Relaxed surfaces of CuPd3O4 (Pmna)

Miller indices refer to the conventional cell with roughly a = 5.3 Å, b = 8.5 Å, c = 4.2 Å. A slab's termination, or an adsorbate's site, needn't be the most stable one. Unless it was free, the lattice is the bulk crystal's, which may come from another functional.

A (121) slab (8 Cu, 32 O and 24 Pd atoms, net moment 0.2 μB), relaxed in r2SCAN+rVV10:
64
Lattice="6.7807 0 0 -1.4789 10.7551 0 0 0 23.5413" pbc="T T F"
O 1.682 2.49 7.206
O -1.086 10.511 7.233
O 2.984 5.241 7.256
O 4.3 7.99 7.348
Pd 5.54 0.618 7.814
Pd 0.049 3.321 7.824
Pd 2.053 0.62 7.864
Pd 3.347 3.374 7.883
Pd 1.339 6.027 7.903
Pd 4.663 6.114 7.929
Cu 2.738 8.705 7.927
Cu -0.793 8.75 7.913
O 1.022 9.441 8.393
O 3.794 1.479 8.46
O 5.094 4.209 8.486
O -0.38 6.947 8.558
O 5.832 0.442 9.827
O 0.372 3.187 9.851
O 1.687 5.931 9.91
O 3.028 8.44 9.857
Pd 1.343 9.326 10.413
Pd 0.756 1.304 10.465
Pd 4.134 1.313 10.452
Pd 2.083 4.05 10.492
Pd 5.441 4.038 10.48
Cu -0.016 6.687 10.45
Cu 3.398 6.67 10.503
Pd 4.716 9.314 10.479
O 2.447 2.171 11.137
O 5.095 7.433 11.085
O -0.353 10.183 11.098
O 3.765 4.901 11.184
O 4.483 1.148 12.444
O 0.365 6.43 12.357
O 1.682 9.16 12.405
O 5.816 3.898 12.456
Cu 0.732 4.661 13.038
Pd 2.047 7.282 13.049
Pd 2.787 2.006 13.129
Pd 6.194 2.017 13.062
Cu 4.146 4.644 13.091
Pd 5.469 7.294 13.061
Pd -0.004 10.019 13.089
Pd 3.374 10.027 13.076
O 2.443 5.4 13.631
O 6.558 0.134 13.714
O 1.101 2.891 13.685
O 3.758 8.144 13.69
O 4.51 4.384 14.984
O 3.107 1.891 15.148
O -0.964 7.122 15.055
O 0.336 9.852 15.081
Cu 1.392 2.626 15.614
Cu 4.922 2.581 15.629
Pd -0.533 5.217 15.613
Pd 2.79 5.304 15.638
Pd 0.783 7.957 15.658
Pd 4.081 8.01 15.718
Pd -1.41 10.713 15.728
Pd 2.076 10.711 15.678
O -0.17 3.341 16.193
O 5.216 0.82 16.309
O 1.146 6.091 16.285
O 2.448 8.841 16.335

A (111) slab (8 Cu, 32 O and 24 Pd atoms), relaxed in r2SCAN+rVV10 with the first 22 atoms held:
64
Lattice="6.7807 0 0 2.6509 9.101 0 0 0 26.5566" pbc="T T F"
Pd 3.554 2.981 11.351
Pd 6.924 2.972 11.374
O 3.174 8.419 11.711
O 5.239 4.004 11.763
Pd 2.218 0.34 12.11
Pd 5.609 0.34 12.11
O 3.914 1.362 12.508
O 1.849 5.778 12.456
Pd 6.944 6.81 12.845
Pd 3.534 6.801 12.868
O 7.304 3.402 13.305
O 5.239 7.818 13.252
Cu 2.218 4.289 13.651
Cu 5.609 4.289 13.651
O 5.978 0.761 14.05
O 3.914 5.177 13.997
Pd 0.903 1.778 14.433
Pd 4.273 1.769 14.456
O 2.588 2.801 14.846
O 7.304 7.217 14.793
Pd 5.609 8.239 15.192
Pd 8.999 8.239 15.192
O 5.787 5.883 7.307
Cu 4.107 6.522 7.67
Cu 7.481 6.656 7.759
O 4.453 3.153 7.879
O 2.405 7.377 7.862
Pd 2.799 4.037 8.322
Pd 6.125 4.163 8.324
O 3.126 0.53 8.604
O 7.866 5.034 8.755
Pd 1.484 1.485 9.003
Pd 4.798 1.563 9.028
O 6.543 2.513 9.417
O 4.477 7.016 9.497
Pd 2.78 7.996 9.752
Pd 6.162 8.059 9.79
O 7.873 9.035 10.157
O 3.175 4.609 10.255
Cu 8.236 5.446 10.591
Cu 4.874 5.503 10.611
O 6.568 6.401 10.917
O 1.847 1.976 10.991
O 5.975 4.565 15.544
O 1.264 0.151 15.577
Pd 4.297 5.617 15.924
Pd 7.657 5.59 15.933
O 2.591 6.604 16.297
O 4.662 2.18 16.385
Cu 6.361 3.043 16.738
Cu 2.997 3.11 16.743
O 1.268 3.96 17.028
O 5.979 8.673 17.142
Pd 5.075 0.536 17.505
Pd 1.592 0.573 17.55
O 6.731 1.561 17.901
O 4.658 6.087 17.868
Pd 6.415 7.033 18.246
Pd 2.92 7.088 18.292
O 3.362 3.519 18.564
O 8.076 8.053 18.686
Pd 5.082 4.407 18.88
Pd 1.693 4.567 18.916
O 6.774 5.406 19.354

A (101) slab (8 Cu, 32 O and 24 Pd atoms), relaxed in r2SCAN+rVV10:
64
Lattice="6.7807 0 0 0 8.4783 0 0 0 27.5396" pbc="T T F"
O 3.708 3.121 7.219
O 0.342 1.105 7.313
Pd 5.415 2.044 7.325
Pd 2.016 2.18 7.365
Cu 0.657 0.055 8.841
Pd 4.047 4.243 8.827
Pd 0.755 4.328 8.81
O 2.389 5.368 8.758
O 5.776 7.539 8.807
O 2.496 0.848 8.855
O 5.81 3.239 8.884
Cu 4.204 8.457 8.894
Pd 2.756 6.42 10.426
Pd 6.171 6.435 10.407
O 1.073 7.525 10.445
Pd 2.836 2.036 10.481
Pd 6.199 2.096 10.523
O 1.137 3.121 10.478
O 4.464 5.358 10.457
O 4.526 1.005 10.56
O 6.577 0.956 12.144
O 3.177 3.153 12.13
Pd 1.479 4.241 12.113
Pd 4.864 4.259 12.111
O 6.561 5.338 12.082
O 3.16 7.516 12.096
Cu 1.475 8.468 12.108
Cu 4.859 0.016 12.159
Pd 3.539 6.412 13.744
O 1.866 0.961 13.764
Pd 0.178 2.06 13.779
Pd 3.548 2.066 13.796
O 5.255 3.15 13.769
O 1.833 5.329 13.771
Pd 0.129 6.418 13.761
O 5.222 7.517 13.776
Cu 5.613 0.01 15.432
O 3.928 0.963 15.444
Pd 2.224 4.219 15.429
Pd 5.608 4.238 15.427
O 3.911 5.325 15.41
O 0.51 7.522 15.396
Cu 2.228 8.462 15.38
O 0.527 3.14 15.458
Pd 0.889 6.382 17.017
O 2.562 7.473 16.98
O 6.015 0.954 17.095
Pd 0.916 2.043 17.132
Pd 4.332 2.058 17.114
O 2.624 3.12 17.082
O 5.951 5.357 17.062
Pd 4.251 6.442 17.059
Cu 2.884 0.021 18.645
O 1.312 0.939 18.732
Pd 6.332 4.15 18.729
Pd 3.04 4.235 18.713
O 1.277 5.239 18.656
O 4.592 7.63 18.684
Cu 6.431 8.424 18.699
O 4.699 3.11 18.782
Pd 5.072 6.298 20.175
Pd 1.673 6.435 20.214
O 6.746 7.373 20.226
O 3.379 5.357 20.32

A (021) slab (8 Cu, 32 O and 24 Pd atoms, net moment 1.3 μB), relaxed in r2SCAN+rVV10 with the first 28 atoms held:
64
Lattice="5.2918 0 0 0 11.9908 0 0 0 26.2143" pbc="T T F"
Pd 2.646 1.498 11.637
Cu 2.646 7.494 11.637
O 1.323 8.917 11.561
O 3.969 8.917 11.561
Pd 2.646 10.435 11.602
O 1.323 11.964 11.61
O 3.969 11.964 11.61
O 1.323 3.023 11.663
O 3.969 3.023 11.663
Pd 2.646 4.553 11.671
O 1.323 6.071 11.713
O 3.969 6.071 11.713
Pd 0 -0.001 13.135
Cu 0 5.995 13.135
Pd 0 8.958 13.079
Pd 0 3.031 13.192
Cu 2.646 4.496 14.634
O 1.323 5.918 14.558
O 3.969 5.918 14.558
Pd 2.646 7.437 14.6
O 1.323 8.966 14.608
O 3.969 8.966 14.608
Pd 2.646 10.491 14.634
O 1.323 0.025 14.661
O 3.969 0.025 14.661
Pd 2.646 1.554 14.668
O 1.323 3.073 14.71
O 3.969 3.073 14.71
Pd 0 5.858 7.119
Pd 0 8.625 7.198
Cu 0 11.139 7.475
O 1.34 2.979 8.619
O 3.951 2.979 8.619
O 1.367 11.898 8.605
O 3.925 11.898 8.605
Pd 2.646 1.48 8.694
Pd 2.646 4.457 8.733
O 1.345 6.009 8.706
O 3.947 6.009 8.706
Pd 2.646 7.53 8.706
O 1.35 9.06 8.736
O 3.941 9.06 8.736
Cu 2.646 10.493 8.786
Pd 0 2.995 10.069
Cu 0 8.977 10.128
Pd 0 11.961 10.077
Pd 0 6.028 10.196
Cu 0 2.852 16.124
Pd 0 6.018 16.093
Pd 0 0.037 16.23
Pd 0 8.974 16.195
Pd 2.646 4.431 17.399
Pd 2.646 10.536 17.44
O 1.338 2.907 17.544
O 3.954 2.907 17.544
O 1.391 0.086 17.603
O 3.9 0.086 17.603
Cu 2.646 1.484 17.56
O 1.328 5.927 17.602
O 3.963 5.927 17.602
Pd 2.646 7.5 17.563
O 1.369 9.005 17.593
O 3.922 9.005 17.593
Pd 0 4.372 18.269
